Relaxed structures from a DFT study of F on O's site in a stack of amorphous SiO2 between Mo(110) electrodes with 1.8 more O per nm²

They can include metastable forms and reference structures, such as a clean host or a free molecule. Learned potentials proposed many of the starting structures, and made any amorphous part.

A periodic cell (FMo80O87Si42), relaxed in r2SCAN:
210
Lattice="10.3305 0 0 -0.961 10.8722 0 0.6395 -0.0669 28.3016" pbc="T T T"
Mo 0.262 2.483 0
Mo 8.018 3.132 0.04
Mo 5.336 3.813 0.042
Mo 2.794 4.334 0.032
Mo 5.127 6.483 0.014
Mo 2.473 7.239 0.043
Mo 7.403 8.587 0.028
Mo -0.438 10.73 0.036
Mo 8.182 0.507 0.119
Mo 2.968 1.756 0.089
Mo 7.748 5.904 0.105
Mo -0.102 7.804 0.05
Mo 2.119 9.893 0.14
Mo 4.403 0.032 2.161
Mo 9.394 1.42 2.209
Mo 6.75 2.134 2.222
Mo 4.162 2.768 2.227
Mo 1.471 3.467 2.209
Mo 9.164 4.143 2.221
Mo 6.532 4.832 2.205
Mo 3.892 5.507 2.173
Mo 1.232 6.173 2.235
Mo 8.929 6.853 2.192
Mo 6.252 7.561 2.169
Mo 3.646 8.206 2.219
Mo 1.001 8.91 2.219
Mo 8.703 9.562 2.168
Mo 6.035 10.287 2.177
Mo 1.697 0.764 2.261
Mo 8.212 0.413 4.433
Mo 5.577 1.085 4.438
Mo 2.92 1.753 4.443
Mo 7.984 3.126 4.428
Mo 5.324 3.81 4.448
Mo 2.69 4.478 4.438
Mo 7.724 5.851 4.43
Mo 5.075 6.526 4.429
Mo 2.453 7.2 4.44
Mo -0.204 7.893 4.447
Mo 7.481 8.574 4.42
Mo 4.849 9.237 4.426
Mo 0.27 2.467 4.471
Mo 0.042 5.18 4.46
Mo 2.205 9.92 4.454
Mo -0.449 10.621 4.455
Mo 4.387 0.065 6.618
Mo 6.506 4.818 6.634
Mo 6.294 7.559 6.625
Mo 1.022 8.917 6.649
Mo 1.7 0.768 6.707
Mo 9.405 1.424 6.731
Mo 6.756 2.103 6.68
Mo 4.106 2.79 6.691
Mo 1.469 3.465 6.68
Mo 9.138 4.167 6.689
Mo 3.861 5.516 6.686
Mo 1.234 6.177 6.709
Mo 8.899 6.894 6.663
Mo 3.65 8.203 6.682
Mo 8.692 9.607 6.717
Mo 6.058 10.248 6.68
Mo 5.617 1.1 8.777
Mo 3.008 1.665 8.792
Mo 7.92 3.177 8.81
Mo 0.002 5.134 8.795
Mo 7.696 5.934 8.801
Mo 5.152 6.508 8.765
Mo 4.858 9.292 8.767
Mo 2.208 9.953 8.772
Mo 8.247 0.53 8.899
Mo 0.249 2.602 8.908
Mo 5.279 3.908 8.882
Mo 2.51 7.3 8.945
Mo -0.234 7.931 8.852
Mo -0.424 10.439 8.935
Mo 2.61 4.412 8.957
Mo 7.362 8.611 8.972
O 1.882 2.74 10.036
O 9.362 6.307 10.295
O 9.701 0.584 10.506
O 4.17 6.93 10.571
Si 1.193 8.71 10.815
Si 4.334 5.318 10.938
O 7.127 8.469 10.908
O 2.748 4.979 11.367
F 5.705 2.57 11.597
O 1.733 9.878 11.839
Si 9.819 6.512 11.873
O 0.657 7.622 11.946
O 7.996 3.92 11.992
Si 9.708 0.475 12.143
O 5.331 5.009 12.256
Si 6.374 3.788 12.382
O 0.226 5.119 12.351
Si 7.636 8.492 12.427
Si 1.786 4.7 12.643
O 8.536 9.83 12.638
O 0.804 0.938 12.679
O 8.536 7.124 12.689
O 8.628 1.488 12.831
O 4.052 9.878 13.007
O 2.002 3.165 13.081
Si 2.458 10.099 13.253
Si 8.37 2.991 13.375
O 6.411 8.642 13.487
Si 1.785 1.686 13.691
O 3.104 0.75 13.77
O 6.809 3.223 13.862
O 2.323 5.593 13.866
Si 5.119 9.366 14.122
O 1.98 9.034 14.402
O 9.425 3.424 14.516
O 5.435 10.707 14.986
O 4.374 8.291 15.078
O 1.132 1.904 15.173
O 5.205 2.275 15.543
Si 2.375 5.339 15.46
Si 2.84 8.332 15.599
Si 0.181 3.113 15.722
O 3.748 4.543 15.8
O 1.087 4.452 15.948
Si 6.192 1.055 16
O 2.342 6.851 16.051
O 7.68 1.596 16.319
Si 4.848 3.57 16.459
O 6.235 4.349 16.882
O 2.751 9.298 16.894
O 9.804 2.659 17.127
O 5.221 6.713 17.336
O 5.562 0.614 17.432
Si 8.666 1.566 17.595
O 0.317 9.889 17.642
O 9.29 0.091 17.796
O 4.217 2.952 17.823
Si 6.379 5.635 17.861
O 7.933 6.1 18.061
Si 1.866 9.968 18.05
O 3.174 0.636 18.398
Si 4.542 1.473 18.378
Si 9.348 10.012 18.591
Si 4.452 6.617 18.8
O 8.737 8.522 18.752
O 2.891 6.16 18.908
O 7.848 1.815 18.997
O 0.172 6.54 19.093
Si 8.909 6.949 19.089
O 5.567 5.493 19.312
O 2.091 9.155 19.408
O 4.684 8.049 19.473
O 5.292 1.611 19.802
Si 1.576 6.225 19.899
O 9.747 10.67 20.033
Si 6.819 1.134 20.08
O 5.839 10.376 20.07
O 8.329 6.714 20.573
O 1.386 4.822 20.688
Si 5.159 9.028 20.654
Si 2.259 8.881 20.981
O 1.948 7.293 21.069
O 6.301 8.28 21.513
O 3.762 9.296 21.473
O 7.218 1.611 21.561
Si -0.252 10.497 21.619
Si 7.34 7.058 21.785
O 1.119 9.659 21.808
Si 1.26 4.307 22.211
O 6.51 5.756 22.195
O 8.757 9.777 22.226
O 10.259 3.376 22.356
O 0.963 0.988 22.45
O 2.515 3.329 22.624
Si 7.435 1.534 23.143
O 8.208 7.447 23.098
O 4.888 4.178 23.236
Si 10.361 2.028 23.272
O 1.235 5.543 23.266
O 8.979 1.212 23.477
Si 5.768 5.472 23.587
Si 8.361 8.976 23.574
O 7.234 2.994 23.767
Si 3.565 3.506 23.841
O 6.459 0.481 23.888
O 4.838 6.693 24.059
O 7.026 9.364 24.404
O 9.652 9.137 24.545
O 4 2.231 24.742
O 0.519 2.528 24.744
O 4.329 9.108 24.701
O 6.817 5.235 24.824
Si 1.766 5.63 24.816
O 2.957 4.544 24.918
Si 5.633 10.074 24.881
O 2.439 7.122 25.035
Si 4.025 7.571 25.137
Si 7.25 3.725 25.188
O 0.478 5.065 25.694
O 8.67 3.553 25.961
O 6.087 3.073 26.138
Si 10.387 3.443 26.053
Si 9.776 9.054 26.125
Si 4.514 2.384 26.312
O 5.688 10.463 26.46
O 4.597 7.426 26.688
O 9.294 7.627 26.785
O 0.919 9.333 26.766
O 8.824 10.134 26.928
O 2.465 5.594 27.219
Mo 5.499 9.128 28.14
Mo 6.164 0.894 28.22
Mo 0.768 5.122 28.277

A periodic cell (FMo80O87Si42), relaxed in r2SCAN:
210
Lattice="10.3305 0 0 -0.961 10.8722 0 0.6395 -0.0669 28.3016" pbc="T T T"
Mo 0.257 2.463 0.029
Mo 0.146 5.158 0.021
Mo 2.971 1.739 0.122
Mo 8.019 3.118 0.084
Mo 5.351 3.785 0.089
Mo 2.802 4.306 0.091
Mo 7.778 5.892 0.144
Mo 5.132 6.454 0.083
Mo 2.472 7.205 0.099
Mo -0.062 7.805 0.131
Mo 7.382 8.576 0.098
Mo -0.428 10.695 0.083
Mo 8.178 0.48 0.171
Mo 2.137 9.888 0.224
Mo 4.405 0.006 2.213
Mo 3.9 5.47 2.229
Mo 6.254 7.523 2.233
Mo 8.7 9.537 2.231
Mo 6.036 10.267 2.24
Mo 1.693 0.739 2.315
Mo 9.395 1.396 2.259
Mo 6.754 2.108 2.281
Mo 4.166 2.736 2.286
Mo 1.475 3.433 2.262
Mo 9.164 4.11 2.274
Mo 6.537 4.793 2.269
Mo 1.239 6.134 2.296
Mo 8.926 6.812 2.251
Mo 3.652 8.177 2.278
Mo 0.998 8.875 2.288
Mo 8.211 0.387 4.498
Mo 5.583 1.057 4.509
Mo 2.925 1.72 4.503
Mo 0.264 2.441 4.544
Mo 7.989 3.087 4.503
Mo 5.327 3.774 4.514
Mo 2.692 4.437 4.506
Mo 0.045 5.136 4.52
Mo 7.729 5.803 4.498
Mo 5.082 6.484 4.497
Mo 2.464 7.152 4.497
Mo -0.198 7.858 4.498
Mo 7.483 8.542 4.478
Mo 4.851 9.205 4.482
Mo 2.212 9.892 4.513
Mo -0.456 10.604 4.52
Mo 4.38 0.016 6.671
Mo 1.479 3.417 6.739
Mo 6.527 4.752 6.735
Mo 8.901 6.844 6.706
Mo 6.3 7.518 6.679
Mo 3.657 8.162 6.737
Mo 1.026 8.872 6.683
Mo 6.054 10.216 6.747
Mo 1.691 0.742 6.778
Mo 6.739 2.063 6.767
Mo 4.106 2.744 6.759
Mo 9.136 4.107 6.803
Mo 3.874 5.463 6.759
Mo 1.234 6.132 6.758
Mo 8.69 9.572 6.763
Mo 9.381 1.42 6.851
Mo 0.014 5.089 8.839
Mo 5.149 6.479 8.822
Mo 4.854 9.263 8.822
Mo 2.217 9.904 8.826
Mo 8.209 0.469 8.947
Mo 5.633 1.083 8.878
Mo 3.027 1.638 8.854
Mo 7.692 5.893 8.856
Mo -0.237 7.875 8.877
Mo 2.614 4.348 8.979
Mo 2.502 7.279 8.995
Mo 7.371 8.529 9.009
Mo -0.41 10.367 8.955
Mo 0.221 2.579 9.097
Mo 5.394 3.863 9.069
Mo 7.97 3.1 9.275
O 1.942 2.679 10.115
O 9.349 6.273 10.316
O 9.674 0.293 10.492
O 4.115 6.924 10.6
Si 1.156 8.631 10.835
Si 4.196 5.302 10.941
O 7.146 8.424 10.933
O 9.18 3.069 11.072
O 2.545 5.017 11.184
Si 5.938 3.515 11.655
O 1.679 9.848 11.794
Si 9.777 6.473 11.907
O 0.586 7.606 11.998
Si 9.698 0.26 12.135
F 5.183 2.156 12.075
O 4.999 4.774 12.258
O 0.162 5.092 12.378
Si 1.73 4.66 12.549
Si 7.629 8.382 12.463
O 0.765 0.889 12.589
Si 8.666 2.823 12.649
O 8.509 1.186 12.724
O 7.228 3.554 12.679
O 8.462 6.983 12.715
O 8.64 9.63 12.703
O 4.005 9.756 12.887
O 1.988 3.129 12.958
Si 2.44 10.065 13.196
O 6.38 8.571 13.465
Si 1.775 1.645 13.575
O 3.103 0.725 13.674
O 2.373 5.598 13.679
Si 5.084 9.34 14.029
O 9.461 3.222 14.069
O 1.958 9.05 14.386
O 5.412 10.753 14.741
O 1.127 1.853 15.052
O 4.355 8.322 15.054
O 5.495 2.457 15.266
Si 2.363 5.314 15.271
Si 0.102 3.078 15.41
O 1.028 4.426 15.626
O 3.756 4.555 15.618
Si 2.818 8.306 15.561
Si 6.252 1.092 15.771
O 2.311 6.803 15.917
O 7.754 1.431 16.208
Si 4.948 3.661 16.228
O 6.269 4.511 16.712
O 9.73 2.737 16.868
O 2.728 9.182 16.915
O 5.489 0.634 17.125
O 5.204 6.829 17.312
Si 8.707 1.594 17.484
O 4.307 2.983 17.556
O 0.343 9.747 17.748
O 9.455 0.206 17.816
Si 6.369 5.729 17.774
O 7.916 6.201 18.024
Si 1.899 9.992 18.02
O 3.124 0.715 18.103
Si 4.531 1.494 18.115
Si 9.379 10.042 18.657
Si 4.443 6.654 18.772
O 8.659 8.6 18.841
O 7.83 1.841 18.875
O 2.87 6.234 18.867
O 0.154 6.631 19.08
Si 8.88 7.012 19.089
O 5.545 5.485 19.206
O 4.707 8.03 19.541
O 2.302 9.446 19.468
O 5.261 1.578 19.558
Si 1.568 6.32 19.871
Si 6.78 1.168 19.957
O 5.851 10.407 20.002
O 9.797 10.693 20.094
O 8.317 6.682 20.566
O 1.403 4.933 20.698
Si 5.212 9.066 20.656
O 1.949 7.427 20.995
Si 2.35 8.998 21.002
O 7.052 1.668 21.478
O 6.394 8.364 21.501
O 3.857 9.322 21.546
Si -0.182 10.534 21.676
Si 7.346 7.077 21.776
O 1.219 9.75 21.864
Si 1.276 4.382 22.208
O 6.442 5.821 22.184
O 10.278 3.445 22.325
O 8.866 9.766 22.302
O 0.999 1.046 22.481
O 2.523 3.393 22.626
Si 7.38 1.551 23.052
O 8.217 7.426 23.097
Si 10.336 2.084 23.224
O 8.948 1.258 23.276
O 4.892 4.195 23.27
O 1.246 5.601 23.286
Si 5.765 5.499 23.601
Si 8.393 8.942 23.605
O 7.208 2.974 23.774
O 6.479 0.462 23.85
Si 3.56 3.531 23.86
O 4.837 6.695 24.129
O 7.058 9.37 24.417
O 9.655 9.018 24.622
O 0.428 2.548 24.728
O 4.35 9.113 24.742
O 3.983 2.247 24.76
O 6.849 5.24 24.802
Si 1.761 5.651 24.843
O 2.943 4.555 24.944
Si 5.659 10.084 24.885
O 2.442 7.133 25.101
Si 7.235 3.722 25.187
Si 4.027 7.586 25.195
O 0.473 5.075 25.716
O 8.642 3.563 25.99
Si 10.359 3.454 26.063
O 6.06 3.112 26.152
Si 9.749 8.971 26.2
Si 4.509 2.378 26.332
O 5.713 10.471 26.471
O 4.591 7.443 26.756
O 0.894 9.255 26.826
O 9.255 7.56 26.898
O 8.819 10.083 26.987
O 2.478 5.564 27.27
Mo 5.522 9.109 28.166
Mo 6.173 0.869 28.259

A periodic cell (FMo80O87Si42), relaxed in r2SCAN:
210
Lattice="10.3305 0 0 -0.961 10.8722 0 0.6395 -0.0669 28.3016" pbc="T T T"
Mo 8.02 3.143 0.038
Mo 5.34 3.819 0.043
Mo 2.792 4.341 0.032
Mo 5.129 6.49 0.014
Mo 2.47 7.247 0.044
Mo 7.395 8.601 0.03
Mo -0.438 10.733 0.031
Mo 8.179 0.514 0.115
Mo 2.967 1.766 0.087
Mo 7.757 5.919 0.093
Mo -0.085 7.826 0.054
Mo 2.121 9.909 0.148
Mo 4.405 0.042 2.159
Mo 9.395 1.429 2.206
Mo 6.753 2.144 2.22
Mo 4.162 2.778 2.225
Mo 1.471 3.475 2.206
Mo 9.163 4.153 2.217
Mo 6.534 4.841 2.204
Mo 3.893 5.516 2.172
Mo 1.232 6.181 2.236
Mo 8.927 6.861 2.189
Mo 6.252 7.567 2.171
Mo 3.647 8.216 2.218
Mo 1 8.919 2.223
Mo 8.703 9.573 2.168
Mo 6.036 10.297 2.179
Mo 1.697 0.773 2.261
Mo 8.211 0.423 4.434
Mo 5.578 1.096 4.439
Mo 2.92 1.763 4.442
Mo 7.985 3.135 4.426
Mo 5.325 3.82 4.446
Mo 2.691 4.488 4.438
Mo 7.725 5.86 4.43
Mo 5.075 6.537 4.429
Mo 2.453 7.21 4.441
Mo -0.204 7.904 4.446
Mo 7.481 8.584 4.42
Mo 4.848 9.248 4.426
Mo 0.27 2.477 4.469
Mo 0.043 5.19 4.458
Mo 2.207 9.931 4.454
Mo -0.45 10.631 4.454
Mo 4.386 0.075 6.619
Mo 6.506 4.826 6.633
Mo 6.293 7.569 6.624
Mo 1.021 8.927 6.649
Mo 1.701 0.777 6.705
Mo 9.405 1.436 6.728
Mo 6.756 2.112 6.681
Mo 4.106 2.799 6.69
Mo 1.469 3.475 6.678
Mo 9.137 4.177 6.686
Mo 3.861 5.526 6.686
Mo 1.233 6.187 6.708
Mo 8.897 6.904 6.66
Mo 3.65 8.215 6.682
Mo 8.692 9.618 6.719
Mo 6.059 10.259 6.682
Mo 5.615 1.111 8.781
Mo 3.01 1.674 8.792
Mo 7.926 3.182 8.815
Mo 0.004 5.147 8.792
Mo 7.696 5.944 8.797
Mo 5.153 6.518 8.764
Mo 4.857 9.303 8.767
Mo 2.205 9.964 8.773
Mo 8.243 0.542 8.904
Mo 0.25 2.615 8.899
Mo 5.282 3.916 8.88
Mo 2.514 7.309 8.943
Mo -0.235 7.942 8.852
Mo -0.429 10.449 8.935
Mo 2.612 4.425 8.954
Mo 7.361 8.619 8.971
O 1.88 2.751 10.031
O 9.362 6.317 10.29
O 9.68 0.556 10.518
O 4.178 6.931 10.576
Si 1.192 8.709 10.814
Si 4.338 5.318 10.938
O 7.145 8.485 10.909
O 2.753 4.979 11.365
F 5.688 2.555 11.621
O 1.729 9.881 11.834
Si 9.818 6.512 11.869
O 0.655 7.624 11.948
O 7.994 3.893 11.975
Si 9.702 0.464 12.155
O 5.338 5.007 12.252
O 0.226 5.116 12.335
Si 6.373 3.779 12.381
Si 7.64 8.489 12.433
Si 1.786 4.698 12.636
O 0.799 0.947 12.67
O 8.534 7.115 12.689
O 8.54 9.823 12.67
O 8.621 1.474 12.846
O 4.047 9.875 12.999
O 2.004 3.166 13.08
Si 2.455 10.1 13.248
Si 8.372 2.985 13.373
O 6.402 8.631 13.48
Si 1.782 1.686 13.688
O 3.1 0.75 13.766
O 6.817 3.238 13.867
O 2.31 5.596 13.861
Si 5.115 9.363 14.115
O 1.975 9.035 14.396
O 9.433 3.426 14.507
O 5.434 10.706 14.975
O 4.368 8.292 15.074
O 1.13 1.9 15.171
O 5.211 2.28 15.532
Si 2.373 5.339 15.454
Si 2.833 8.332 15.594
Si 0.181 3.111 15.72
O 3.752 4.548 15.783
O 1.091 4.447 15.95
Si 6.192 1.055 15.989
O 2.337 6.85 16.046
O 7.682 1.586 16.313
Si 4.858 3.582 16.442
O 6.242 4.37 16.856
O 2.741 9.293 16.891
O 9.797 2.663 17.123
O 5.222 6.729 17.325
O 5.555 0.614 17.418
Si 8.661 1.569 17.595
O 0.31 9.855 17.663
O 9.297 0.102 17.81
O 4.239 2.972 17.813
Si 6.381 5.649 17.845
O 7.934 6.115 18.049
Si 1.863 9.984 18.04
O 3.143 0.672 18.321
Si 4.53 1.48 18.352
Si 9.344 10.014 18.609
Si 4.453 6.627 18.789
O 8.716 8.532 18.784
O 2.891 6.172 18.894
O 7.826 1.82 18.988
O 0.172 6.557 19.076
Si 8.906 6.953 19.088
O 5.568 5.499 19.295
O 2.146 9.235 19.422
O 4.684 8.053 19.473
O 5.263 1.589 19.788
Si 1.575 6.24 19.883
O 9.758 10.679 20.042
Si 6.797 1.137 20.072
O 5.841 10.38 20.073
O 8.337 6.686 20.572
O 1.389 4.841 20.678
Si 5.167 9.028 20.654
O 1.941 7.32 21.042
Si 2.275 8.904 20.985
O 6.32 8.278 21.496
O 3.781 9.285 21.496
O 7.182 1.631 21.553
Si -0.242 10.504 21.629
Si 7.345 7.048 21.777
O 1.134 9.674 21.819
Si 1.261 4.321 22.199
O 6.502 5.757 22.194
O 8.769 9.775 22.23
O 10.261 3.387 22.338
O 0.968 0.997 22.457
O 2.516 3.344 22.615
Si 7.424 1.547 23.131
O 8.209 7.441 23.091
O 4.885 4.186 23.244
Si 10.356 2.042 23.259
O 1.232 5.557 23.255
O 8.972 1.224 23.444
Si 5.766 5.481 23.59
Si 8.358 8.969 23.569
O 7.235 3.005 23.766
Si 3.559 3.515 23.839
O 6.458 0.491 23.886
O 4.839 6.703 24.065
O 7.023 9.368 24.393
O 9.645 9.113 24.548
O 3.992 2.239 24.739
O 0.503 2.544 24.733
O 4.326 9.118 24.703
O 6.816 5.245 24.826
Si 1.759 5.642 24.807
O 2.945 4.55 24.915
Si 5.633 10.083 24.877
O 2.436 7.131 25.031
Si 4.02 7.582 25.139
Si 7.248 3.734 25.188
O 0.472 5.08 25.688
Si 10.384 3.457 26.048
O 8.666 3.565 25.964
O 6.083 3.081 26.134
Si 9.764 9.041 26.127
Si 4.51 2.39 26.309
O 5.693 10.471 26.456
O 4.588 7.439 26.693
O 9.281 7.62 26.802
O 0.909 9.326 26.759
O 8.817 10.131 26.926
O 2.467 5.605 27.219
Mo 5.508 9.138 28.137
Mo 6.171 0.907 28.22
Mo 0.904 2.426 28.298
Mo 0.771 5.127 28.275

A periodic cell (FMo80O87Si42), relaxed in r2SCAN:
210
Lattice="10.3305 0 0 -0.961 10.8722 0 0.6395 -0.0669 28.3016" pbc="T T T"
Mo 0.239 2.465 0.027
Mo 0.131 5.148 0.008
Mo 2.96 1.727 0.116
Mo 8.001 3.103 0.079
Mo 5.333 3.776 0.085
Mo 2.776 4.294 0.078
Mo 7.751 5.875 0.149
Mo 5.118 6.438 0.068
Mo 2.457 7.197 0.08
Mo -0.098 7.781 0.125
Mo 7.376 8.561 0.086
Mo -0.455 10.705 0.08
Mo 8.162 0.475 0.163
Mo 2.106 9.868 0.194
Mo 4.387 -0.003 2.201
Mo 3.883 5.465 2.219
Mo 8.91 6.799 2.247
Mo 6.238 7.515 2.218
Mo 8.68 9.526 2.225
Mo 6.013 10.255 2.225
Mo 1.673 0.737 2.307
Mo 9.37 1.388 2.258
Mo 6.732 2.098 2.277
Mo 4.145 2.73 2.273
Mo 1.458 3.425 2.253
Mo 9.144 4.099 2.276
Mo 6.519 4.782 2.262
Mo 1.219 6.126 2.281
Mo 3.63 8.167 2.257
Mo 0.981 8.873 2.268
Mo 8.187 0.384 4.495
Mo 5.554 1.048 4.49
Mo 2.896 1.714 4.49
Mo 7.968 3.075 4.509
Mo 5.307 3.764 4.52
Mo 2.662 4.428 4.492
Mo 0.023 5.117 4.521
Mo 7.71 5.79 4.5
Mo 5.053 6.473 4.479
Mo 2.434 7.146 4.472
Mo -0.224 7.838 4.486
Mo 7.455 8.526 4.461
Mo 4.834 9.192 4.471
Mo 2.185 9.879 4.489
Mo -0.481 10.588 4.507
Mo 0.23 2.435 4.554
Mo 4.342 0.021 6.648
Mo 4.076 2.734 6.745
Mo 1.445 3.404 6.746
Mo 6.504 4.738 6.719
Mo 3.835 5.471 6.736
Mo 8.884 6.831 6.707
Mo 6.305 7.499 6.683
Mo 3.617 8.153 6.706
Mo 0.997 8.864 6.663
Mo 8.672 9.556 6.719
Mo 6.002 10.201 6.704
Mo 1.656 0.737 6.755
Mo 6.725 2.03 6.802
Mo 9.098 4.099 6.841
Mo 1.208 6.113 6.756
Mo 9.342 1.399 6.862
Mo 2.986 1.628 8.846
Mo 0.017 5.119 8.846
Mo 5.129 6.472 8.76
Mo 4.788 9.223 8.756
Mo 2.194 9.91 8.797
Mo 5.564 1.111 8.903
Mo -0.271 7.86 8.867
Mo -0.432 10.389 8.906
Mo 8.208 0.246 8.965
Mo 5.253 3.854 8.998
Mo 2.568 4.325 9.003
Mo 2.463 7.282 8.981
Mo 7.329 8.59 8.97
Mo 0.182 2.503 9.134
Mo 7.691 5.782 9.064
Mo 7.937 3.326 9.303
O 1.925 2.681 10.141
O 9.776 0.481 10.435
O 9.399 6.332 10.352
F 6.974 1.011 10.5
O 4.03 6.969 10.508
Si 1.163 8.683 10.813
Si 4.211 5.362 10.894
O 7.123 8.137 10.876
O 9.303 3.1 11.066
Si 6.456 4.235 11.294
O 2.626 4.981 11.251
O 1.704 9.885 11.787
Si 9.841 6.517 11.941
O 0.649 7.648 11.999
Si 9.716 0.325 12.082
O 5.285 5.118 12.116
O 0.218 5.133 12.409
Si 7.623 8.345 12.387
O 8.576 9.655 12.485
O 0.793 0.844 12.633
Si 8.745 2.888 12.625
O 7.318 3.678 12.597
Si 1.77 4.658 12.591
O 8.565 1.258 12.73
O 8.534 7.02 12.764
O 4.027 9.78 12.876
O 1.993 3.12 12.989
Si 2.462 10.077 13.191
O 6.399 8.588 13.41
Si 1.789 1.635 13.603
O 3.142 0.744 13.68
O 2.436 5.59 13.71
Si 5.115 9.352 14.006
O 9.501 3.268 14.081
O 1.991 9.06 14.385
O 5.453 10.761 14.724
O 4.393 8.334 15.037
O 1.141 1.853 15.078
O 5.542 2.461 15.264
Si 2.41 5.319 15.303
Si 0.131 3.096 15.427
O 3.805 4.559 15.639
Si 2.859 8.317 15.558
O 1.076 4.431 15.654
Si 6.295 1.091 15.766
O 2.357 6.815 15.929
O 7.797 1.423 16.206
Si 5 3.661 16.235
O 6.317 4.515 16.718
O 9.749 2.758 16.881
O 2.768 9.191 16.912
O 5.525 0.628 17.115
O 5.232 6.828 17.317
Si 8.74 1.599 17.488
O 4.358 2.979 17.56
O 9.503 0.218 17.814
Si 6.401 5.733 17.78
O 0.378 9.736 17.755
O 7.944 6.213 18.032
Si 1.934 9.995 18.018
O 3.154 0.719 18.082
Si 4.567 1.486 18.109
Si 9.414 10.047 18.659
Si 4.47 6.65 18.777
O 8.684 8.611 18.849
O 7.855 1.833 18.874
O 2.897 6.23 18.869
O 0.18 6.641 19.076
Si 8.907 7.022 19.096
O 5.574 5.48 19.209
O 2.348 9.466 19.469
O 5.287 1.557 19.556
O 4.735 8.022 19.552
Si 1.591 6.325 19.87
Si 6.808 1.157 19.957
O 5.884 10.397 20.005
O 9.832 10.702 20.093
O 8.35 6.689 20.574
O 1.413 4.94 20.696
Si 5.241 9.06 20.664
O 1.972 7.437 20.987
Si 2.38 9.007 21.002
O 7.076 1.665 21.474
O 6.42 8.359 21.513
O 3.887 9.323 21.552
Si -0.157 10.537 21.677
Si 7.377 7.075 21.789
O 1.248 9.759 21.863
Si 1.282 4.384 22.204
O 6.477 5.816 22.191
O 10.285 3.443 22.319
O 8.887 9.765 22.291
O 1.014 1.047 22.485
O 2.528 3.395 22.617
Si 7.392 1.548 23.05
O 8.247 7.432 23.109
Si 10.346 2.085 23.222
O 8.96 1.257 23.279
O 4.897 4.196 23.255
O 1.249 5.603 23.282
Si 5.775 5.494 23.596
Si 8.416 8.954 23.604
O 6.489 0.455 23.841
O 7.208 2.969 23.771
Si 3.566 3.533 23.85
O 4.843 6.692 24.112
O 7.076 9.374 24.415
O 9.681 9.056 24.615
O 3.982 2.247 24.75
O 0.437 2.549 24.725
O 4.364 9.107 24.734
O 6.845 5.232 24.808
Si 1.763 5.65 24.841
O 2.948 4.556 24.934
Si 5.671 10.081 24.88
O 2.447 7.133 25.091
Si 7.231 3.712 25.187
Si 4.035 7.58 25.183
O 0.468 5.072 25.703
O 8.64 3.549 25.985
O 6.054 3.099 26.148
Si 10.357 3.452 26.058
Si 9.766 8.994 26.194
Si 4.498 2.375 26.326
O 5.714 10.471 26.464
O 4.594 7.428 26.743
O 0.908 9.277 26.839
O 9.268 7.578 26.87
O 8.824 10.096 26.981
O 2.461 5.558 27.252
Mo 6.153 0.859 28.248
Mo 5.502 9.101 28.162
